Relaxed surfaces of Pd8Sn2Ge (P4/mmm)

Miller indices refer to the conventional cell with roughly a = 4.0 Å, c = 11.0 Å. A slab's termination, or an adsorbate's site, needn't be the most stable one. Unless it was free, the lattice is the bulk crystal's, which may come from another functional.

A (113) slab (5 Ge, 40 Pd and 10 Sn atoms), relaxed in r2SCAN:
55
Lattice="5.672 0 0 2.836 13.8949 0 0 0 23.6652" pbc="T T F"
Pd 1.428 0.375 7.222
Pd 4.244 0.375 7.222
Sn 2.836 2.798 7.28
Pd 5.672 2.804 7.294
Ge 5.672 12.154 7.3
Pd 1.419 5.238 7.417
Pd 4.253 5.238 7.417
Pd 2.836 7.647 7.501
Sn 5.672 7.685 7.479
Pd 4.281 10.1 7.582
Pd 7.063 10.1 7.582
Pd 4.254 12.456 9.35
Pd 7.09 12.456 9.35
Pd 2.836 1.035 9.545
Sn 5.672 0.993 9.487
Ge 2.836 10.435 9.549
Pd 1.411 3.465 9.595
Pd 4.26 3.465 9.595
Sn 2.836 5.942 9.712
Pd 5.672 5.903 9.714
Pd 4.252 8.374 9.82
Pd 7.092 8.374 9.82
Pd 4.248 10.73 11.605
Pd 7.096 10.73 11.605
Sn 5.672 13.14 11.676
Pd 1.418 1.738 11.833
Pd 4.254 1.738 11.833
Ge 5.672 8.685 11.833
Pd 2.836 13.208 11.765
Pd 2.836 4.163 11.9
Sn 5.672 4.231 11.99
Pd 1.424 6.641 12.06
Pd 4.248 6.641 12.06
Pd 4.252 8.997 13.846
Pd 7.092 8.997 13.846
Sn 2.836 11.429 13.953
Pd 5.672 11.468 13.951
Pd 1.425 0.01 14.07
Pd 4.247 0.01 14.07
Pd 5.672 2.441 14.121
Ge 2.836 6.936 14.116
Sn 2.836 2.483 14.178
Pd 1.418 4.914 14.315
Pd 4.254 4.914 14.315
Pd 4.281 7.271 16.083
Pd 7.063 7.271 16.083
Pd 2.836 9.723 16.164
Sn 5.672 9.686 16.186
Pd 4.253 12.133 16.248
Pd 7.091 12.133 16.248
Pd 2.836 0.672 16.372
Sn 5.672 0.678 16.385
Pd 1.408 3.101 16.443
Pd 4.264 3.101 16.443
Ge 5.672 5.216 16.365

A (001) slab (2 Ge, 16 Pd and 4 Sn atoms), relaxed in r2SCAN with the first 8 atoms held:
22
Lattice="5.672 0 0 0 5.672 0 0 0 23.2816" pbc="T T F"
Pd 0 0 11.13
Pd 2.836 2.836 11.13
Sn 2.836 0 11.176
Sn 0 2.836 11.176
Pd 1.418 1.418 13.16
Pd 4.254 1.418 13.16
Pd 1.418 4.254 13.16
Pd 4.254 4.254 13.16
Pd 0 0 7.158
Sn 2.836 0 7.217
Sn 0 2.836 7.217
Pd 2.836 2.836 7.158
Pd 1.417 1.419 9.143
Pd 4.253 1.417 9.143
Pd 1.419 4.255 9.143
Pd 4.255 4.253 9.143
Ge 0 0 14.722
Ge 2.836 2.836 14.722
Pd 1.845 0.991 15.989
Pd 4.681 1.845 15.989
Pd 0.991 3.827 15.989
Pd 3.827 4.681 15.989

A (112) slab (10 Ge, 80 Pd and 20 Sn atoms), relaxed in r2SCAN:
110
Lattice="5.672 0 0 0 24.7268 0 0 0 26.8796" pbc="T T F"
Ge 0 24.545 7.299
Pd 1.419 22.646 7.712
Pd 4.253 22.646 7.712
Pd 1.37 10.361 7.908
Pd 4.302 10.361 7.908
Pd 2.836 20.222 8.078
Sn 0 20.281 8.051
Sn 0 7.977 8.193
Pd 2.836 7.984 8.156
Pd 1.417 17.862 8.432
Pd 4.255 17.862 8.432
Pd 1.422 5.602 8.515
Pd 4.25 5.602 8.515
Sn 2.836 15.446 8.732
Pd 0 3.186 8.785
Sn 2.836 3.21 8.772
Pd 0 15.481 8.771
Pd 1.435 0.766 8.981
Pd 4.237 0.766 8.981
Pd 1.395 13.08 9.097
Pd 4.276 13.08 9.097
Ge 2.836 23.479 9.557
Ge 2.836 11.143 9.68
Pd 1.431 21.45 10.206
Pd 4.241 21.45 10.206
Pd 1.427 9.111 10.348
Pd 4.245 9.111 10.348
Pd 0 18.987 10.546
Sn 2.836 19.014 10.549
Pd 0 6.649 10.674
Sn 2.836 6.706 10.651
Pd 1.414 16.567 10.912
Pd 4.258 16.567 10.912
Pd 1.417 4.255 10.972
Pd 4.255 4.255 10.972
Sn 0 1.792 11.183
Sn 0 14.127 11.249
Pd 2.836 1.847 11.254
Pd 2.836 14.181 11.288
Pd 1.42 24.115 11.515
Pd 4.252 24.115 11.515
Pd 1.417 11.746 11.646
Pd 4.255 11.746 11.646
Ge 0 22.138 12.098
Ge 0 9.781 12.246
Pd 1.416 20.147 12.7
Pd 4.256 20.147 12.7
Pd 1.421 7.795 12.835
Pd 4.251 7.795 12.835
Pd 2.836 17.686 13.043
Pd 2.836 5.337 13.148
Sn 0 17.737 13.086
Sn 0 5.379 13.191
Pd 1.418 2.929 13.44
Pd 4.254 2.929 13.44
Pd 1.418 15.292 13.44
Pd 4.254 15.292 13.44
Pd 0 0.521 13.731
Sn 2.836 0.479 13.689
Sn 2.836 12.848 13.794
Pd 0 12.899 13.836
Pd 1.415 22.79 14.044
Pd 4.257 22.79 14.044
Pd 1.42 10.438 14.18
Pd 4.252 10.438 14.18
Ge 2.836 20.804 14.633
Ge 2.836 8.447 14.781
Pd 1.419 18.839 15.233
Pd 4.253 18.839 15.233
Pd 1.416 6.47 15.365
Pd 4.256 6.47 15.365
Pd 0 4.012 15.626
Pd 0 16.403 15.592
Sn 2.836 16.458 15.63
Sn 2.836 4.066 15.697
Pd 1.419 1.603 15.908
Pd 4.253 1.603 15.908
Pd 1.422 14.018 15.967
Pd 4.25 14.018 15.967
Sn 0 23.879 16.228
Pd 2.836 23.936 16.205
Sn 0 11.571 16.331
Pd 2.836 11.598 16.333
Pd 1.409 21.474 16.532
Pd 4.263 21.474 16.532
Pd 1.405 9.135 16.673
Pd 4.267 9.135 16.673
Ge 0 19.442 17.2
Ge 0 7.106 17.323
Pd 1.44 17.505 17.783
Pd 4.231 17.505 17.783
Pd 1.401 5.092 17.898
Pd 4.271 5.092 17.898
Sn 0 2.649 18.107
Pd 2.836 2.672 18.095
Sn 0 15.139 18.148
Pd 2.836 15.104 18.109
Pd 1.414 0.256 18.365
Pd 4.258 0.256 18.365
Pd 1.419 12.723 18.447
Pd 4.253 12.723 18.447
Pd 0 22.601 18.724
Sn 2.836 22.608 18.686
Sn 2.836 10.304 18.829
Pd 0 10.363 18.802
Pd 1.466 20.224 18.972
Pd 4.206 20.224 18.972
Pd 1.417 7.939 19.168
Pd 4.255 7.939 19.168
Ge 2.836 6.04 19.581

A (102) slab (8 Ge, 64 Pd and 16 Sn atoms), relaxed in r2SCAN:
88
Lattice="8.0214 0 0 0 13.6024 0 0 0 27.2364" pbc="T T F"
Pd 0 3.41 7.408
Pd 0 0.573 7.728
Pd 4.011 0.517 7.77
Pd 1.994 7.609 8.035
Pd 6.027 7.609 8.035
Pd 4.011 11.346 8.114
Pd 0 11.393 8.141
Sn 1.986 4.899 8.436
Sn 6.035 4.899 8.436
Ge 0 8.913 8.627
Ge 4.011 8.892 8.628
Pd 2.014 2.138 8.817
Pd 6.008 2.138 8.817
Sn 2.009 12.906 9.158
Sn 6.013 12.906 9.158
Pd 0 6.455 9.522
Pd 4.011 6.462 9.488
Pd 2.007 10.07 9.574
Pd 6.015 10.07 9.574
Pd 4.011 3.694 9.873
Pd 0 3.641 10.064
Pd 0 0.866 10.405
Pd 4.011 0.943 10.422
Pd 4.011 11.731 10.844
Pd 0 11.698 10.879
Pd 2.01 5.308 11.167
Pd 6.012 5.308 11.167
Pd 0 8.891 11.186
Pd 4.011 8.902 11.192
Sn 2.016 2.496 11.614
Sn 6.005 2.496 11.614
Ge 0 6.533 12.009
Ge 4.011 6.537 11.977
Pd 2.008 13.31 11.996
Pd 6.014 13.31 11.996
Sn 2.01 10.495 12.379
Sn 6.011 10.495 12.379
Pd 4.011 4.106 12.731
Pd 0 4.142 12.78
Pd 2.004 7.733 12.847
Pd 6.017 7.733 12.847
Pd 0 1.301 13.172
Pd 4.011 1.273 13.2
Pd 0 12.142 13.63
Pd 4.011 12.109 13.607
Pd 0 9.376 14.036
Pd 4.011 9.348 14.065
Pd 2.006 2.916 14.39
Pd 6.015 2.916 14.39
Pd 0 6.543 14.506
Pd 4.011 6.507 14.456
Sn 2 0.154 14.857
Sn 6.021 0.154 14.857
Ge 4.011 4.116 15.227
Pd 2.003 10.942 15.24
Pd 6.018 10.942 15.24
Ge 0 4.112 15.26
Sn 1.994 8.153 15.623
Sn 6.027 8.153 15.623
Pd 0 1.747 16.044
Pd 4.011 1.758 16.051
Pd 2.001 5.341 16.07
Pd 6.02 5.341 16.07
Pd 0 12.52 16.392
Pd 4.011 12.554 16.357
Pd 0 9.706 16.815
Pd 4.011 9.783 16.832
Pd 4.011 7.008 17.172
Pd 0 6.955 17.363
Pd 2.004 0.579 17.662
Pd 6.017 0.579 17.662
Pd 0 4.187 17.749
Pd 4.011 4.194 17.715
Sn 2.002 11.345 18.078
Sn 6.019 11.345 18.078
Pd 1.997 8.511 18.419
Pd 6.024 8.511 18.419
Ge 4.011 1.736 18.61
Ge 0 1.757 18.608
Sn 2.025 5.75 18.8
Sn 5.997 5.75 18.8
Pd 0 12.906 19.122
Pd 4.011 12.858 19.096
Pd 2.017 3.04 19.201
Pd 6.005 3.04 19.201
Pd 0 10.132 19.466
Pd 4.011 10.076 19.509
Pd 4.011 7.239 19.828
